Relaxed structures: Ia-3 La2O3(110) on Pm-3m SrZrO3(110)

1 cell of La2O3(110) on 4 of SrZrO3(110), with [1-11] along [1-12]; the film is strained by +3.3% and +3.3% in the plane and −2.9% along its normal. The learned potential PET-MAD placed the film on the substrate, for up to three pairs of terminations. DFT then relaxed up to 6 Å on each side of the interface, with the rest of the substrate held and the rest of the film rigid, and the same atoms of each slab alone.

The interface (40 La, 144 O, 28 Sr and 28 Zr atoms), relaxed in r2SCAN+rVV10:
240
Lattice="8.2797 5.8546 0 -8.2797 5.8546 0 0 0 51.2" pbc="T T F"
O -6.205 4.827 6.527
O -2.065 4.827 6.527
O 2.075 4.827 6.527
O 6.214 4.827 6.527
O 0.002 2.68 7.235
O -4.138 8.534 7.235
O 0.002 8.534 7.235
O 4.142 8.534 7.235
Sr 0.002 0.119 7.384
Zr -2.068 3.133 7.439
Zr 2.072 3.133 7.439
Sr -4.138 5.974 7.384
Sr 0.002 5.974 7.384
Sr 4.141 5.974 7.384
Zr -2.068 8.988 7.439
Zr 2.072 8.988 7.439
O -6.208 7.019 8.598
O -2.069 7.019 8.598
O 2.071 7.019 8.598
O 6.211 7.019 8.598
O -2.071 4.005 9.198
O 2.069 4.005 9.198
O -2.071 9.86 9.198
O 2.069 9.86 9.198
O -4.139 5.761 10.317
O 0 5.761 10.317
O 4.14 5.761 10.317
Zr -6.21 5.888 10.276
Zr -2.07 5.888 10.276
Zr 2.07 5.888 10.276
Zr 6.21 5.888 10.276
O 0.001 11.615 10.317
Sr -4.14 3.079 10.482
Sr 0 3.079 10.482
Sr 4.14 3.079 10.482
Sr 0 8.934 10.482
O -2.07 1.464 11.792
O 2.07 1.464 11.792
O -6.21 4.391 11.792
O -2.07 4.391 11.792
O 2.07 4.391 11.792
O 6.21 4.391 11.792
O -2.07 7.318 11.792
O 2.07 7.318 11.792
Sr 0 0 13.256
O -4.14 2.927 13.256
Zr -2.07 2.927 13.256
O 0 2.927 13.256
Zr 2.07 2.927 13.256
O 4.14 2.927 13.256
Sr -4.14 5.855 13.256
Sr 0 5.855 13.256
Sr 4.14 5.855 13.256
Zr -2.07 8.782 13.256
O 0 8.782 13.256
Zr 2.07 8.782 13.256
O -2.07 1.464 14.719
O 2.07 1.464 14.719
O -6.21 4.391 14.719
O -2.07 4.391 14.719
O 2.07 4.391 14.719
O 6.21 4.391 14.719
O -2.07 7.318 14.719
O 2.07 7.318 14.719
O 0 0 16.183
Sr -4.14 2.927 16.183
Sr 0 2.927 16.183
Sr 4.14 2.927 16.183
Zr -6.21 5.855 16.183
O -4.14 5.855 16.183
Zr -2.07 5.855 16.183
O 0 5.855 16.183
Zr 2.07 5.855 16.183
O 4.14 5.855 16.183
Zr 6.21 5.855 16.183
Sr 0 8.782 16.183
O -2.07 1.464 17.647
O 2.07 1.464 17.647
O -6.21 4.391 17.647
O -2.07 4.391 17.647
O 2.07 4.391 17.647
O 6.21 4.391 17.647
O -2.07 7.318 17.647
O 2.07 7.318 17.647
Sr 0 0 19.11
O -4.14 2.927 19.11
Zr -2.07 2.927 19.11
O 0 2.927 19.11
Zr 2.07 2.927 19.11
O 4.14 2.927 19.11
Sr -4.14 5.855 19.11
Sr 0 5.855 19.11
Sr 4.14 5.855 19.11
Zr -2.07 8.782 19.11
O 0 8.782 19.11
Zr 2.07 8.782 19.11
O -2.07 1.464 20.574
O 2.07 1.464 20.574
O -6.21 4.391 20.574
O -2.07 4.391 20.574
O 2.07 4.391 20.574
O 6.21 4.391 20.574
O -2.07 7.318 20.574
O 2.07 7.318 20.574
Sr 0.034 2.926 21.839
Sr 0.04 8.777 21.902
Sr -4.111 2.992 22.035
Sr 4.065 2.997 21.982
O 4.139 5.608 21.973
Zr -2.074 5.842 22.042
O -0.002 0.36 22.086
O -4.135 5.59 22.058
Zr -6.222 5.846 22.076
Zr 6.211 5.846 22.06
Zr 2.095 5.868 22.077
O 0.003 6.199 22.08
O -1.675 4.162 23.23
O 1.657 4.262 23.316
O -1.604 10.093 23.315
O 1.679 10.148 23.401
O -5.87 7.264 23.53
O 5.854 7.147 23.64
O -2.277 7.099 23.698
O 2.333 7.18 23.697
O 4.175 3.385 24.684
Sr -0.029 5.866 24.693
O -4.153 3.419 24.805
Zr -2.043 2.95 24.856
Zr 2.045 2.949 24.881
Sr 8.219 5.823 24.924
Zr -2.069 8.85 24.86
Zr 2.079 8.869 25.007
O 0.009 2.589 25.113
Sr -4.092 6.046 25.057
O 0.003 8.317 25.064
Sr 4.085 6.099 25.259
O -1.913 4.617 26.039
O -1.802 10.346 26.24
O 2.051 4.516 26.255
O 1.567 10.361 26.347
O -5.736 7.511 26.435
O -2.379 1.742 26.574
O -2.392 7.732 26.708
O 2.486 7.772 26.752
La 4.08 3.336 27.328
La -3.865 3.418 27.518
La -0.093 3.846 27.505
La -0.103 8.823 27.451
O 0.01 6.437 28.38
O 4.247 5.146 28.74
La -6.421 6.347 28.667
O -1.808 4.082 28.805
O -4.454 5.14 28.833
La 6.231 6.486 28.892
O -0.226 10.67 28.861
O 0.18 2.154 29.095
La -2.415 6.399 29.069
La 2.312 6.609 29.161
O -4.518 8.006 29.225
O 4.273 7.95 29.384
La 4.253 3.776 30.846
O -6.431 5.443 30.91
O -2.002 8.162 30.85
O 1.627 8.178 30.935
La -0.29 4.038 31.003
O 1.986 5.037 30.979
La -4.577 3.848 31.11
O -2.431 5.063 31.113
O 6.048 5.47 31.083
La -0.144 9.877 31.087
O -0.1 2.376 32.639
La -2.544 6.686 32.722
O -4.516 8.283 32.722
O 4.079 7.913 32.831
La -6.416 6.718 32.93
La 1.863 6.718 32.931
O -0.363 5.529 33.032
La 6.272 6.756 33.141
O -0.04 11.011 33.135
O -4.463 5.21 33.221
La 0.054 3.789 34.669
O -2.218 7.969 34.723
O 1.621 8.365 34.711
O 2.168 5.211 34.839
La -4.359 3.425 34.876
La 3.928 3.468 34.873
O 5.69 5.217 34.913
O 1.803 2.11 35.031
O -2.039 2.516 35.037
La -0.475 9.639 35.08
O -4.238 5.209 36.529
O -0.374 5.157 36.615
La 1.597 6.743 36.614
O -0.06 11.385 36.721
La -2.277 6.72 36.819
La 6.003 6.727 36.822
O 3.778 7.912 36.922
La -6.15 6.696 37.029
O -4.178 8.28 37.027
O -0.319 8.23 37.109
La -4.082 3.804 38.562
O 5.761 5.076 38.603
O 1.921 5.469 38.613
O -1.97 2.371 38.732
O 1.556 2.369 38.806
La -0.206 4.117 38.769
La -0.202 10.018 38.763
O -6.178 5.072 38.928
O -2.343 5.476 38.922
La 3.669 3.795 38.97
O -0.122 8.237 40.404
La 5.723 6.689 40.491
O 3.759 8.277 40.476
O -4.186 7.92 40.62
La -6.41 6.729 40.683
La 1.877 6.718 40.677
O -0.351 11.41 40.763
O -0.046 5.183 40.902
La -1.984 6.787 40.855
O 3.81 5.194 40.965
O -2.224 2.175 42.474
O 1.619 2.505 42.524
La 0.053 9.717 42.459
La -4.358 3.515 42.645
O -6.154 5.218 42.568
La 3.91 3.428 42.751
O -2.559 5.29 42.771
O 1.845 7.976 42.77
O -2.033 8.323 42.871
La -0.4 3.918 43
O 3.863 5.344 44.114
O -0.458 11.185 44.148
La -6.783 6.821 44.289
O -0.042 5.833 44.393
La -2.298 6.759 44.458
La 6.045 6.857 44.454
O -4.453 7.522 44.489
La 2.23 6.761 44.647
O -0.346 2.322 44.724
O 4.043 8.229 44.657

The strained slab of Ia-3 La2O3(110) alone (40 La and 60 O atoms), relaxed in r2SCAN+rVV10:
100
Lattice="8.2797 5.8546 0 -8.2797 5.8546 0 0 0 30.72" pbc="T T F"
O -2.318 2.15 6.495
La 0.139 9.621 6.546
O 1.685 2.839 6.626
La 3.92 3.389 6.714
La -4.335 3.479 6.724
O -6.175 5.084 6.714
O -2.041 8.614 6.828
La -0.585 3.692 6.869
O 1.673 8.084 6.877
O -2.663 4.996 6.98
O 3.999 5.169 8.122
La -6.675 6.774 8.202
O -0.367 11.023 8.283
O -0.067 5.521 8.419
La -2.204 6.742 8.416
La 5.961 6.705 8.447
O -4.458 7.945 8.557
La 2.08 6.665 8.708
O -0.422 2.396 8.772
O 4.07 8.251 8.77
La 4.221 3.805 10.292
O -2.513 5.109 10.324
O -6.358 5.539 10.283
O -1.976 8.267 10.447
La -0.241 4.191 10.474
O 1.512 8.242 10.495
La -0.21 9.993 10.474
O 2.102 5.083 10.63
O 5.904 5.479 10.607
La -4.626 3.841 10.662
O -0.109 2.401 12.107
La -2.553 6.712 12.19
O -4.526 8.308 12.19
O 4.07 7.938 12.299
La -6.426 6.744 12.398
La 1.854 6.743 12.398
O -0.372 5.554 12.5
La 6.263 6.781 12.608
O -0.049 11.037 12.603
O -4.472 5.235 12.689
La 0.045 3.815 14.137
O -2.227 7.995 14.191
O 1.612 8.391 14.178
La -4.368 3.45 14.344
La 3.919 3.494 14.341
O 2.159 5.236 14.307
O 5.681 5.242 14.381
O 1.794 2.135 14.498
O -2.048 2.541 14.505
La -0.485 9.665 14.548
O -4.247 5.234 15.997
O -0.383 5.182 16.083
La 1.587 6.768 16.081
O -0.069 11.41 16.189
La -2.287 6.745 16.287
La 5.994 6.752 16.29
O 3.768 7.937 16.39
La -6.159 6.721 16.497
O -4.187 8.306 16.494
O -0.328 8.256 16.577
La -4.091 3.83 18.029
O 5.751 5.102 18.071
O 1.912 5.495 18.081
O -1.98 2.396 18.2
La -0.215 4.142 18.237
La -0.211 10.043 18.231
O 1.547 2.394 18.273
La 3.66 3.821 18.438
O -6.187 5.098 18.396
O -2.352 5.502 18.389
O -0.131 8.262 19.872
O 3.75 8.303 19.944
La 5.713 6.715 19.959
La 1.867 6.744 20.145
O -4.195 7.946 20.088
La -6.419 6.754 20.15
O -0.36 11.435 20.23
La -1.993 6.812 20.323
O -0.056 5.208 20.369
O 3.801 5.22 20.432
O -2.233 2.201 21.942
La 0.044 9.743 21.927
O 1.61 2.531 21.991
O -6.163 5.243 22.035
La -4.367 3.541 22.113
La 3.901 3.454 22.219
O -2.568 5.316 22.239
O 1.836 8.001 22.238
O -2.043 8.348 22.339
La -0.409 3.943 22.468
O 3.854 5.37 23.582
O -0.467 11.211 23.616
La -6.792 6.846 23.756
O -0.051 5.858 23.861
La -2.308 6.784 23.926
La 6.036 6.883 23.921
O -4.462 7.548 23.957
La 2.221 6.787 24.114
O 4.034 8.255 24.124
O -0.355 2.347 24.192

The interface (40 La, 144 O, 28 Sr and 28 Zr atoms), relaxed in r2SCAN+rVV10:
240
Lattice="8.2797 5.8546 0 -8.2797 5.8546 0 0 0 53.76" pbc="T T F"
O -6.205 4.827 7.309
O -2.065 4.827 7.309
O 2.075 4.827 7.309
O 6.214 4.827 7.309
O 0.002 2.68 8.017
O -4.138 8.534 8.017
O 0.002 8.534 8.017
O 4.142 8.534 8.017
Sr 0.002 0.119 8.165
Zr -2.068 3.133 8.22
Zr 2.072 3.133 8.22
Sr -4.138 5.974 8.165
Sr 0.002 5.974 8.165
Sr 4.141 5.974 8.165
Zr -2.068 8.988 8.22
Zr 2.072 8.988 8.22
O -6.208 7.019 9.379
O -2.069 7.019 9.379
O 2.071 7.019 9.379
O 6.211 7.019 9.379
O -2.071 4.005 9.98
O 2.069 4.005 9.98
O -2.071 9.86 9.98
O 2.069 9.86 9.98
O -4.139 5.761 11.098
O 0 5.761 11.098
O 4.14 5.761 11.098
Zr -6.21 5.888 11.057
Zr -2.07 5.888 11.057
Zr 2.07 5.888 11.057
Zr 6.21 5.888 11.057
O 0.001 11.615 11.098
Sr -4.14 3.079 11.263
Sr 0 3.079 11.263
Sr 4.14 3.079 11.263
Sr 0 8.934 11.263
O -2.07 1.464 12.573
O 2.07 1.464 12.573
O -6.21 4.391 12.573
O -2.07 4.391 12.573
O 2.07 4.391 12.573
O 6.21 4.391 12.573
O -2.07 7.318 12.573
O 2.07 7.318 12.573
Sr 0 0 14.037
O -4.14 2.927 14.037
Zr -2.07 2.927 14.037
O 0 2.927 14.037
Zr 2.07 2.927 14.037
O 4.14 2.927 14.037
Sr -4.14 5.855 14.037
Sr 0 5.855 14.037
Sr 4.14 5.855 14.037
Zr -2.07 8.782 14.037
O 0 8.782 14.037
Zr 2.07 8.782 14.037
O -2.07 1.464 15.501
O 2.07 1.464 15.501
O -6.21 4.391 15.501
O -2.07 4.391 15.501
O 2.07 4.391 15.501
O 6.21 4.391 15.501
O -2.07 7.318 15.501
O 2.07 7.318 15.501
O 0 0 16.964
Sr -4.14 2.927 16.964
Sr 0 2.927 16.964
Sr 4.14 2.927 16.964
Zr -6.21 5.855 16.964
O -4.14 5.855 16.964
Zr -2.07 5.855 16.964
O 0 5.855 16.964
Zr 2.07 5.855 16.964
O 4.14 5.855 16.964
Zr 6.21 5.855 16.964
Sr 0 8.782 16.964
O -2.07 1.464 18.428
O 2.07 1.464 18.428
O -6.21 4.391 18.428
O -2.07 4.391 18.428
O 2.07 4.391 18.428
O 6.21 4.391 18.428
O -2.07 7.318 18.428
O 2.07 7.318 18.428
Sr 0 0 19.892
O -4.14 2.927 19.892
Zr -2.07 2.927 19.892
O 0 2.927 19.892
Zr 2.07 2.927 19.892
O 4.14 2.927 19.892
Sr -4.14 5.855 19.892
Sr 0 5.855 19.892
Sr 4.14 5.855 19.892
Zr -2.07 8.782 19.892
O 0 8.782 19.892
Zr 2.07 8.782 19.892
O -2.07 1.464 21.355
O 2.07 1.464 21.355
O -6.21 4.391 21.355
O -2.07 4.391 21.355
O 2.07 4.391 21.355
O 6.21 4.391 21.355
O -2.07 7.318 21.355
O 2.07 7.318 21.355
Sr -0.016 3.049 22.554
Sr -4.135 3.087 22.605
Sr 4.137 3.055 22.634
O -0.018 5.822 22.628
Sr 0.02 8.912 22.577
O 0.019 11.667 22.623
O -4.136 5.809 22.723
O 4.135 5.774 22.904
Zr -6.211 5.866 22.898
Zr -2.069 5.863 22.888
Zr 2.019 5.862 22.855
Zr 6.261 5.863 22.862
O -2.024 3.922 23.869
O 1.972 3.939 23.864
O -2.006 9.8 23.864
O 2.066 9.794 23.879
O 1.962 6.842 24.644
O -6.234 6.823 24.699
O 6.302 6.809 24.654
O -2.028 6.853 24.685
Zr -2.049 2.932 25.545
Zr 2.03 2.965 25.534
O -4.15 8.583 25.507
Zr -2.06 8.843 25.538
Sr 4.12 5.794 25.608
O 4.153 8.375 25.594
Zr 2.092 8.814 25.553
O 0.003 2.602 25.834
O 0.003 8.579 25.801
Sr -4.114 5.946 26.164
Sr -0.038 5.954 26.192
Sr 0.036 11.676 26.355
O -6.107 4.515 26.75
O -2.096 4.54 26.674
O 2.104 4.607 26.672
O 6.091 4.597 26.706
O -4.051 6.089 28.589
O -0.072 6.1 28.644
O 0.041 11.418 28.805
La 1.702 4.451 29.045
La -2.123 4.557 29.097
La 6.109 4.596 29.145
La -5.906 4.643 29.203
O 3.927 3.609 29.338
O -3.994 3.161 29.356
O -0.141 3.163 29.456
La -3.932 7.545 30.605
O 5.93 6.251 30.731
La -0.046 1.267 30.812
O 2.07 5.897 30.799
La -0.012 7.212 30.848
O -1.773 8.947 30.841
O -6.01 6.247 30.991
O 1.712 8.941 30.984
O -2.143 5.902 31.052
La 3.828 7.567 31.106
O 0.113 3.066 32.566
O 3.954 3.019 32.654
La 5.889 4.624 32.695
O -4.014 3.432 32.771
La -6.248 4.6 32.861
La 2.043 4.59 32.891
O 8.092 5.779 32.944
La -1.803 4.568 33.055
O 0.141 6.156 33.053
O 4.024 6.092 33.168
La 0.246 1.674 34.59
O 1.809 8.8 34.631
O -2.031 9.193 34.641
O -5.922 6.095 34.76
O -2.396 6.093 34.834
La -4.158 7.841 34.797
La 4.126 7.887 34.791
O 1.985 3.345 34.95
O -1.85 2.942 34.956
La -0.282 7.519 34.998
O 4.228 6.1 36.449
O -0.189 0.297 36.532
La 1.784 10.41 36.532
O 0.127 5.782 36.641
La -2.089 4.587 36.741
La 6.191 4.588 36.74
O -4.314 3.398 36.842
O -3.992 8.881 36.945
La 2.32 4.625 36.951
O -0.135 8.934 37.031
O -6.17 5.839 38.533
O -2.33 6.235 38.52
La 4.382 7.513 38.479
O -1.784 3.08 38.649
La -0.024 1.337 38.683
O 1.738 3.086 38.723
La -0.031 7.149 38.686
O 6.131 5.834 38.841
O 2.289 6.239 38.847
La -4.427 7.508 38.89
O 0.09 8.933 40.339
La -2.355 4.612 40.424
O 3.954 8.881 40.425
O 4.268 3.399 40.531
La -6.229 4.589 40.629
La 2.051 4.596 40.632
O -0.174 5.781 40.733
O 0.15 0.295 40.837
La 6.458 4.565 40.839
O -4.271 6.1 40.92
O 1.8 2.927 42.393
O -2.008 3.317 42.416
La 0.244 7.546 42.358
O 2.375 6.098 42.506
La 4.109 7.827 42.544
La -4.129 7.887 42.539
O 5.884 6.115 42.563
La -0.309 1.652 42.714
O -1.863 8.818 42.703
O 1.986 9.233 42.73
O -3.956 6.092 44.235
O -0.162 6.097 44.238
La 1.832 4.521 44.309
O -8.206 5.803 44.456
O 3.965 3.35 44.593
La -2.063 4.549 44.569
La 6.1 4.591 44.604
O -4.014 3.005 44.727
La -5.994 4.616 44.803
O -0.09 3.009 44.906
O -1.715 8.717 46.035
O 2.251 5.937 46.106
La -3.798 7.388 46.14
O 5.955 6.472 46.215
La -0.011 1.246 46.327
La -0.044 7.195 46.268
O 1.795 8.807 46.299
O -6.063 6.538 46.409
O -2.055 5.844 46.503
La 3.769 7.486 46.493

The strained slab of Ia-3 La2O3(110) alone (40 La and 60 O atoms), relaxed in r2SCAN+rVV10:
100
Lattice="8.2797 5.8546 0 -8.2797 5.8546 0 0 0 30.72" pbc="T T F"
O -4.005 6.029 6.491
La 1.675 4.602 6.614
O -0.117 6.11 6.556
La 6.207 4.619 6.788
La -2.115 4.712 6.803
O 0.103 11.217 6.763
O 3.944 3.708 6.878
La -5.854 4.678 6.938
O -3.908 3.196 7.074
O 0.031 3.22 7.123
La -3.942 7.617 8.237
O 5.963 6.203 8.36
La -0.002 1.265 8.492
O 2.077 5.851 8.458
O -1.807 9.001 8.474
La 0.005 7.235 8.584
O -5.979 6.231 8.698
O 1.799 8.943 8.671
O -2.14 5.906 8.767
La 3.865 7.571 8.779
O 3.959 3.029 10.333
O 0.106 3.057 10.267
La 5.898 4.631 10.368
O -3.996 3.414 10.467
La -6.225 4.597 10.558
La 2.045 4.572 10.558
O 8.107 5.781 10.619
La -1.798 4.558 10.751
O 0.161 6.147 10.754
O 4.05 6.099 10.828
La 0.251 1.669 12.279
O 1.814 8.795 12.32
O -2.026 9.188 12.33
O -5.918 6.09 12.449
O -2.391 6.088 12.523
La -4.153 7.836 12.486
La 4.13 7.882 12.48
O -1.845 2.937 12.645
O 1.99 3.341 12.639
La -0.278 7.514 12.687
O 4.233 6.095 14.138
O -0.184 0.292 14.222
La 1.789 10.405 14.222
O 0.132 5.777 14.33
La -2.084 4.582 14.43
La 6.196 4.583 14.429
O -4.31 3.393 14.531
La 2.325 4.62 14.64
O -3.987 8.876 14.634
O -0.13 8.929 14.72
O -6.165 5.834 16.222
O -2.326 6.23 16.21
La 4.387 7.508 16.169
O -1.779 3.075 16.338
La -0.019 1.333 16.372
O 1.743 3.081 16.412
La -0.026 7.144 16.375
O 6.136 5.829 16.53
O 2.294 6.235 16.536
La -4.422 7.503 16.579
O 0.094 8.928 18.028
La -2.35 4.607 18.113
O 3.959 8.876 18.114
O 4.272 3.394 18.221
La -6.224 4.585 18.318
La 2.056 4.591 18.321
O -0.169 5.776 18.422
O 0.154 0.29 18.526
La -1.817 10.415 18.529
O -4.266 6.095 18.609
La 0.248 7.541 20.047
O 1.804 2.922 20.082
O -2.003 3.312 20.105
O 2.38 6.093 20.196
La 4.114 7.823 20.233
La -4.124 7.882 20.228
O 5.889 6.11 20.253
La -0.304 1.647 20.403
O -1.858 8.813 20.392
O 1.991 9.228 20.419
O -3.952 6.087 21.924
O -0.157 6.092 21.927
La 1.837 4.516 21.999
O -8.201 5.798 22.145
O 3.969 3.345 22.283
La -2.058 4.544 22.258
La 6.105 4.586 22.293
O -4.01 3 22.417
La -5.99 4.611 22.492
O -0.085 3.004 22.595
O -1.71 8.712 23.724
O 2.256 5.932 23.795
La -3.794 7.383 23.83
O 5.96 6.467 23.904
La -0.007 1.241 24.016
La -0.039 7.19 23.957
O 1.8 8.802 23.989
O -6.058 6.534 24.098
O -2.051 5.839 24.192
La 3.774 7.481 24.182
